Relaxed structures: Fm-3m LaBi(100) on Fm-3m Cu(110)

5 cells of LaBi(100) on 12 of Cu(110), with [031] along [3-3-4]; the film is strained by +2.1% and −3.7% in the plane and +0.3% along its normal. The learned potential PET-MAD placed the film on the substrate, for up to three pairs of terminations. DFT then relaxed up to 6 Å on each side of the interface, with the rest of the substrate held and the rest of the film rigid, and the same atoms of each slab alone.

The interface (20 Bi, 120 Cu and 20 La atoms), relaxed in r2SCAN+rVV10:
160
Lattice="7.5718 7.1388 0 -7.5718 7.1388 0 0 0 38.4" pbc="T T F"
Cu -1.258 1.783 7.501
Cu 1.265 1.783 7.501
Cu -3.782 5.352 7.501
Cu -1.258 5.352 7.501
Cu 1.265 5.352 7.501
Cu 3.789 5.352 7.501
Cu -3.782 8.921 7.501
Cu -1.258 8.921 7.501
Cu 1.265 8.921 7.501
Cu 3.789 8.921 7.501
Cu -1.258 12.491 7.501
Cu 1.265 12.491 7.501
Cu -2.52 3.568 8.636
Cu 0.004 3.568 8.636
Cu 2.528 3.568 8.636
Cu -7.568 7.137 8.636
Cu -5.044 7.137 8.636
Cu -2.52 7.137 8.636
Cu 0.004 7.137 8.636
Cu 2.528 7.137 8.636
Cu 5.052 7.137 8.636
Cu -2.52 10.706 8.636
Cu 0.004 10.706 8.636
Cu 2.528 10.706 8.636
Cu -1.257 1.785 9.934
Cu 1.267 1.785 9.934
Cu -3.781 5.354 9.934
Cu -1.257 5.354 9.934
Cu 1.267 5.354 9.934
Cu 3.791 5.354 9.934
Cu -3.781 8.924 9.934
Cu -1.257 8.924 9.934
Cu 1.267 8.924 9.934
Cu 3.791 8.924 9.934
Cu -1.257 12.493 9.934
Cu 1.267 12.493 9.934
Cu 0.001 0 11.169
Cu -2.523 3.569 11.169
Cu 0.001 3.569 11.169
Cu 2.525 3.569 11.169
Cu -5.046 7.139 11.169
Cu -2.523 7.139 11.169
Cu 0.001 7.139 11.169
Cu 2.525 7.139 11.169
Cu 5.049 7.139 11.169
Cu -2.523 10.708 11.169
Cu 0.001 10.708 11.169
Cu 2.525 10.708 11.169
Cu -1.262 1.785 12.407
Cu 1.262 1.785 12.407
Cu -3.786 5.354 12.407
Cu -1.262 5.354 12.407
Cu 1.262 5.354 12.407
Cu 3.786 5.354 12.407
Cu -3.786 8.924 12.407
Cu -1.262 8.924 12.407
Cu 1.262 8.924 12.407
Cu 3.786 8.924 12.407
Cu -1.262 12.493 12.407
Cu 1.262 12.493 12.407
Cu 2.515 3.573 13.648
Cu -5.041 7.128 13.646
Cu -2.526 10.708 13.624
Cu -2.52 3.565 13.679
Cu -0.013 3.573 13.665
Cu -2.524 7.13 13.667
Cu -0.001 7.138 13.682
Cu 2.512 7.149 13.667
Cu 5.042 7.146 13.652
Cu 0.003 10.705 13.66
Cu 2.528 10.701 13.675
Cu 0.001 14.273 13.653
Cu -1.273 1.761 14.93
Cu 1.253 1.778 14.879
Cu -3.772 5.337 14.932
Cu -1.267 5.358 14.946
Cu 1.24 5.358 14.93
Cu 3.759 5.358 14.875
Cu -3.786 8.925 14.887
Cu -1.255 8.921 14.906
Cu 1.259 8.933 14.941
Cu 3.778 8.924 14.936
Cu -1.26 12.506 14.883
Cu 1.276 12.478 14.91
Cu 2.473 3.562 16.147
Cu -5.021 7.139 16.112
Cu 4.996 7.113 16.147
Cu -2.517 10.731 16.052
Cu -2.529 3.547 16.219
Cu -0.047 3.541 16.158
Cu -2.497 7.147 16.191
Cu 2.487 7.141 16.187
Cu -0.005 7.156 16.226
Cu 0.016 10.731 16.179
Cu 2.551 10.702 16.213
Cu 0.019 14.247 16.164
Cu 1.231 1.748 17.337
Cu 3.7 5.303 17.357
Cu -3.766 8.979 17.374
Cu -1.236 8.975 17.418
Cu -1.251 12.536 17.383
Cu 1.334 12.497 17.44
Cu -1.313 1.627 17.494
Cu -1.258 5.344 17.523
Cu 1.175 5.32 17.484
Cu -3.752 5.405 17.491
Cu 3.759 8.882 17.502
Cu 1.273 8.969 17.536
Cu -2.503 10.77 18.423
Cu -5.042 7.265 18.527
Cu -0.009 3.387 18.58
Cu 4.915 6.977 18.622
Cu 2.417 7.077 18.646
Cu -2.463 3.523 18.657
Cu 2.516 3.57 18.654
Cu -2.55 7.223 18.661
Cu -0.06 7.216 18.717
Cu 0.007 10.767 18.662
Cu 2.612 10.768 18.705
Cu 0.045 14.175 18.715
Bi 1.521 1.995 20.661
La 0.023 4.935 20.965
Bi 3.141 6.306 21.044
La 1.464 9.111 20.987
Bi -0.034 12.106 20.951
La -4.56 6.244 21.093
Bi -1.534 7.69 21.081
La 6.042 7.879 21.135
La -2.977 10.562 21.092
Bi -3.141 3.466 21.152
La 1.513 2.028 24.322
Bi 0.005 4.864 24.307
La 3.022 6.305 24.339
Bi 1.497 9.157 24.337
La -0.006 12.015 24.325
La -3.042 3.451 24.38
Bi -4.558 6.315 24.363
La -1.513 7.723 24.353
Bi 6.065 7.739 24.382
Bi -3.038 10.58 24.357
Bi 1.505 2.015 27.626
Bi -3.038 3.443 27.626
Bi 3.019 6.299 27.626
Bi -1.524 7.726 27.626
Bi -0.01 12.01 27.626
La -0.002 4.873 27.678
La -4.545 6.301 27.678
La 6.056 7.729 27.678
La 1.513 9.156 27.678
La -3.03 10.584 27.678
La 1.509 2.025 30.844
La -3.034 3.452 30.844
La 3.023 6.308 30.844
La -1.52 7.736 30.844
La -0.006 12.019 30.844
Bi -0.007 4.879 30.977
Bi -4.551 6.306 30.977
Bi 6.05 7.734 30.977
Bi 1.507 9.162 30.977
Bi -3.036 10.59 30.977

The strained slab of Fm-3m LaBi(100) alone (20 Bi and 20 La atoms), relaxed in r2SCAN+rVV10:
40
Lattice="7.5718 7.1388 0 -7.5718 7.1388 0 0 0 23.04" pbc="T T F"
Bi 1.509 2.003 6.493
Bi -3.034 3.431 6.493
Bi 3.023 6.286 6.493
Bi -1.52 7.714 6.493
Bi -0.006 11.997 6.494
La -0.005 4.858 6.656
La -4.548 6.286 6.656
La 6.052 7.714 6.656
La 1.509 9.141 6.656
La -3.034 10.569 6.656
La 1.509 1.995 9.856
La -3.034 3.423 9.856
Bi -0.005 4.85 9.896
Bi -4.548 6.278 9.896
La 3.023 6.279 9.856
La -1.519 7.706 9.856
Bi 6.052 7.706 9.896
Bi 1.509 9.134 9.896
Bi -3.034 10.561 9.896
La -0.005 11.989 9.856
Bi 1.506 1.983 13.162
Bi -3.037 3.411 13.162
La 0 4.841 13.214
La -4.543 6.269 13.214
Bi 3.02 6.266 13.162
Bi -1.523 7.694 13.162
La 6.057 7.696 13.214
La 1.514 9.124 13.214
La -3.029 10.552 13.214
Bi -0.008 11.977 13.162
La 1.51 1.992 16.381
La -3.033 3.42 16.381
La 3.024 6.276 16.381
La -1.519 7.703 16.381
La -0.005 11.987 16.381
Bi -0.006 4.846 16.514
Bi -4.549 6.274 16.514
Bi 6.051 7.702 16.514
Bi 1.508 9.13 16.514
Bi -3.035 10.557 16.514
